Relaxed surfaces of YMgAu4 (F-43m)

Miller indices refer to the conventional cell with roughly a = 7.8 Å. A slab's termination, or an adsorbate's site, needn't be the most stable one. Unless it was free, the lattice is the bulk crystal's, which may come from another functional.

A (110) slab (40 Au, 10 Mg and 10 Y atoms), relaxed in r2SCAN with the first 16 atoms held:
60
Lattice="7.8224 0 0 0 11.0626 0 0 0 29.1384" pbc="T T F"
Au 2.937 0 13.181
Au 6.848 2.766 13.191
Au 2.937 5.531 13.181
Au 6.848 8.297 13.191
Mg 5.867 0 14.569
Au 0.974 1.388 14.569
Y 3.911 2.766 14.569
Au 0.974 4.143 14.569
Mg 5.867 5.531 14.569
Au 0.974 6.919 14.569
Y 3.911 8.297 14.569
Au 0.974 9.675 14.569
Au 6.848 2.766 15.947
Au 6.848 8.297 15.947
Au 2.937 0 15.957
Au 2.937 5.531 15.957
Au 4.277 5.68 7.604
Au 6.298 3.628 7.731
Y 3.826 8.222 9.136
Mg 6.243 11.058 9.109
Y 3.913 2.974 9.155
Mg 6.227 5.803 9.284
Au 3.623 0.027 9.51
Au 1.278 1.414 9.543
Au 0.869 4.164 9.48
Au 0.926 6.989 9.566
Au 1.188 9.739 9.621
Au 6.555 8.5 10.076
Au 6.681 2.415 10.265
Au 3.095 5.52 10.298
Au 4.501 1.675 11.79
Au 5.174 4.411 11.77
Au 4.707 7.166 11.838
Mg 1.966 2.846 11.898
Mg 2.015 8.42 11.943
Au 5.012 9.948 11.903
Y 7.784 0.065 11.976
Y 0.058 5.616 12.011
Y 0.058 5.447 17.127
Au 5.012 1.114 17.235
Mg 2.015 2.643 17.195
Mg 1.966 8.217 17.241
Y 7.784 10.998 17.162
Au 4.707 3.896 17.301
Au 4.501 9.388 17.348
Au 5.174 6.652 17.368
Au 3.095 5.542 18.84
Au 6.681 8.648 18.873
Au 6.555 2.562 19.062
Au 1.188 1.324 19.517
Au 0.926 4.073 19.572
Au 1.278 9.649 19.595
Au 3.623 11.035 19.628
Au 0.869 6.899 19.658
Mg 6.227 5.26 19.854
Mg 6.243 0.004 20.029
Y 3.826 2.84 20.002
Y 3.913 8.088 19.983
Au 6.298 7.435 21.408
Au 4.277 5.383 21.534

A (110) slab (20 Au, 5 Mg and 5 Y atoms), relaxed in r2SCAN with the first 12 atoms held:
30
Lattice="5.5313 0 0 0 7.8224 0 0 0 27.7505" pbc="T T F"
Au 0 2.937 11.804
Au 2.766 6.848 11.793
Y 0 0 13.181
Mg 2.766 1.956 13.181
Au 1.378 4.885 13.181
Au 4.154 4.885 13.181
Au 0 2.937 14.559
Au 2.766 6.848 14.569
Au 1.388 0.974 15.947
Au 4.143 0.974 15.947
Y 2.766 3.911 15.947
Mg 0 5.867 15.947
Y 0 0.131 7.836
Mg 2.766 2.373 7.83
Au 2.766 7.525 7.926
Au 1.393 5.14 8.247
Au 4.138 5.14 8.247
Au 0 2.839 8.85
Au 1.389 0.897 10.413
Au 4.142 0.897 10.413
Y 2.766 3.881 10.607
Mg 0 5.952 10.559
Au 0 3.273 17.229
Au 2.766 6.751 17.284
Y 0 0.129 18.635
Au 1.392 5.021 18.954
Au 4.139 5.021 18.954
Mg 2.766 2.499 19.698
Au 0 2.695 19.934
Au 2.766 7.666 19.895

A (331) slab (48 Au, 12 Mg and 12 Y atoms), relaxed in r2SCAN with the first 26 atoms held:
72
Lattice="5.5313 0 0 0 24.1104 0 0 0 26.0675" pbc="T T F"
Y 0 8.883 11.239
Y 2.766 20.938 11.239
Au 2.766 0.002 11.906
Au 1.378 6.024 11.913
Au 4.154 6.024 11.913
Au 0 12.058 11.906
Au 1.388 18.079 11.913
Au 4.143 18.079 11.913
Mg 2.766 3.172 12.585
Mg 0 15.228 12.585
Au 2.766 8.253 12.814
Au 0 20.308 12.814
Y 0 1.269 13.034
Y 2.766 13.324 13.034
Au 0 4.444 13.701
Au 1.388 10.466 13.708
Au 4.143 10.466 13.708
Au 2.766 16.499 13.701
Au 1.378 22.521 13.708
Au 4.154 22.521 13.708
Mg 0 7.614 14.38
Mg 2.766 19.669 14.38
Au 2.766 0.639 14.608
Au 0 12.694 14.608
Y 2.766 5.71 14.828
Y 0 17.766 14.828
Y 0 0.34 7.84
Au 0 3.46 8.221
Au 2.766 16.337 8.246
Au 2.766 23.963 8.419
Au 1.383 9.003 8.693
Au 4.148 9.003 8.693
Au 1.371 21.628 8.722
Au 4.16 21.628 8.722
Mg 2.766 18.902 8.776
Mg 0 6.227 9.032
Au 0 11.349 9.213
Y 2.766 4.015 9.278
Mg 2.766 11.321 9.483
Au 2.766 6.817 9.573
Y 0 16.542 9.582
Au 0 19.455 9.789
Au 1.374 13.676 10.092
Au 4.158 13.676 10.092
Au 1.366 1.507 10.157
Au 4.165 1.507 10.157
Mg 0 22.92 10.899
Au 0 3.774 11.042
Au 2.766 15.813 11.021
Au 1.404 2.933 15.443
Au 4.127 2.933 15.443
Au 1.389 14.901 15.496
Au 4.143 14.901 15.496
Mg 2.766 12.016 15.687
Au 0 0.01 15.942
Au 2.766 9.156 15.874
Au 0 21.321 15.897
Y 2.766 22.489 16.482
Y 0 10.234 16.629
Au 1.359 7.039 16.946
Au 4.172 7.039 16.946
Au 1.402 19.203 16.891
Au 4.129 19.203 16.891
Au 2.766 16.806 17.229
Au 0 4.634 17.309
Au 2.766 1.22 17.409
Au 0 13.169 17.534
Mg 2.766 4.147 17.746
Mg 0 16.269 17.73
Mg 0 1.945 17.786
Au 2.766 11.17 18.039
Y 2.766 14.105 18.166

A (210) slab (48 Au, 12 Mg and 12 Y atoms), relaxed in r2SCAN with the first 28 atoms held:
72
Lattice="9.5805 0 0 -3.1935 14.2818 0 0 0 25.8013" pbc="T T F"
Au 5.592 7.136 11.148
Au -0.795 14.277 11.148
Au 7.188 0.003 11.155
Au 0.801 7.143 11.155
Mg 3.193 4.999 11.587
Mg 6.387 12.139 11.587
Au -0.006 1.07 12.026
Au 6.387 4.645 12.02
Au 3.188 8.211 12.026
Au 0 11.786 12.02
Y 0 4.285 12.462
Y 3.193 11.425 12.462
Au 2.398 2.145 12.904
Au 7.188 2.137 12.897
Au 0.801 9.278 12.897
Au 5.592 9.286 12.904
Mg 4.79 0 13.336
Mg -1.597 7.141 13.336
Au 4.784 3.212 13.775
Au 1.597 6.788 13.769
Au -1.603 10.353 13.775
Au 4.79 13.929 13.769
Y 4.79 6.427 14.211
Y -1.597 13.568 14.211
Au 2.398 4.279 14.647
Au 5.592 11.42 14.647
Au 7.188 4.287 14.653
Au 0.801 11.428 14.653
Au 4.314 8.859 7.301
Au 5.226 2.619 8.052
Mg 3.488 0.496 8.383
Au 6.944 0.645 8.489
Mg 6.446 7.832 8.463
Au 0.275 8.49 8.633
Au 3.212 4.19 8.991
Au 6.621 10.851 9.007
Y 2.996 7.166 9.12
Au -0.661 12.242 9.067
Y -3.109 14.069 9.053
Au 5.734 5.13 9.179
Mg 1.8 10.585 9.19
Mg 7.981 3.173 9.333
Au 4.164 12.225 9.403
Au 1.45 2.175 9.693
Au 0.655 4.764 9.68
Au 4.383 9.638 10.046
Au 8.01 6.266 10.168
Au 1.656 13.177 10.247
Y 4.906 2.162 10.821
Y -1.393 9.323 10.869
Mg -0.07 2.172 14.869
Mg 3.273 9.3 14.878
Au 2.96 12.74 15.53
Au 3.334 1.758 15.59
Au -0.014 5.364 15.632
Au 7.28 6.87 15.923
Y 0.065 8.672 15.93
Y 6.275 1.431 15.957
Au 6.783 9.552 16.38
Au 2.396 6.39 16.547
Au 0.342 13.513 16.508
Au 5.301 13.632 16.673
Au 1.122 0.75 16.854
Au 4.825 7.587 16.855
Au 8.334 3.156 17.098
Mg 5.92 4.836 17.142
Mg -1.707 11.854 17.17
Y 1.78 3.646 17.368
Y 4.456 11.043 17.407
Au 1.024 11.075 17.467
Au 2.534 8.908 17.572
Au 4.559 2.812 18.018

A (211) slab (56 Au, 14 Mg and 14 Y atoms), relaxed in r2SCAN with the first 32 atoms held:
84
Lattice="11.0626 0 0 0 13.5489 0 0 0 26.4772" pbc="T T F"
Y 0 0 11.639
Y 5.531 0 11.639
Au 0 5.087 11.639
Au 5.531 5.087 11.639
Mg 0 10.162 11.639
Mg 5.531 10.162 11.639
Au 2.766 11.853 11.633
Au 8.297 11.853 11.633
Au 1.388 2.821 12.44
Au 4.143 2.821 12.44
Au 6.919 2.821 12.44
Au 9.675 2.821 12.44
Au 2.766 0.571 13.236
Au 8.297 0.571 13.236
Mg 2.766 5.645 13.236
Mg 8.297 5.645 13.236
Au 0 7.337 13.23
Au 5.531 7.337 13.23
Y 2.766 9.033 13.236
Y 8.297 9.033 13.236
Au 1.378 11.853 14.037
Au 4.154 11.853 14.037
Au 6.909 11.853 14.037
Au 9.685 11.853 14.037
Mg 0 1.129 14.832
Mg 5.531 1.129 14.832
Au 2.766 2.821 14.827
Au 8.297 2.821 14.827
Y 0 4.516 14.832
Y 5.531 4.516 14.832
Au 0 9.603 14.832
Au 5.531 9.603 14.832
Au 9.567 2.889 8.01
Au 6.889 3.02 7.959
Au 9.047 6.654 8.177
Mg 0.241 5.337 8.263
Mg 5.3 5.354 8.325
Au 2.847 6.844 8.39
Y 5.213 9.023 8.576
Y 10.876 8.817 8.708
Au 5.455 0.5 8.8
Au 10.868 0.498 8.784
Mg 8.19 0.57 9.023
Au 9.653 11.504 9.227
Au 4.074 11.712 9.205
Au 6.79 11.665 9.237
Au 1.273 11.842 9.294
Mg 2.719 1.079 9.71
Au 0.578 2.947 9.743
Au 4.907 2.952 9.761
Au 2.56 9.514 9.779
Au 6.788 6.94 9.868
Y 8.286 4.34 10.135
Au 8.011 9.42 10.149
Y 2.743 4.689 10.276
Au 1.254 7.375 10.789
Au 4.205 7.585 10.936
Au 9.316 7.187 11.091
Au 7.18 7.506 15.455
Au 1.696 7.554 15.48
Mg 8.303 10.1 16.043
Au 2.906 5.219 16.082
Au 8.409 5.198 16.108
Mg 2.884 10.08 16.066
Au 9.968 7.426 16.235
Au 4.426 7.489 16.406
Y 2.875 13.493 16.447
Y 8.407 13.508 16.435
Au 5.601 11.846 16.617
Au 0.072 11.873 16.611
Au 3.977 2.886 17.277
Au 9.529 2.902 17.268
Au 1.165 3.44 17.338
Au 6.674 3.419 17.345
Au 5.735 0.829 17.448
Au 0.223 0.85 17.454
Mg 0.717 6.064 17.826
Mg 6.254 6.053 17.849
Y 10.919 9.488 18.085
Au 7.988 8.21 18.207
Y 5.445 9.529 18.184
Au 2.399 8.224 18.301
Au 2.588 11.131 18.328
Au 8.206 11.147 18.324
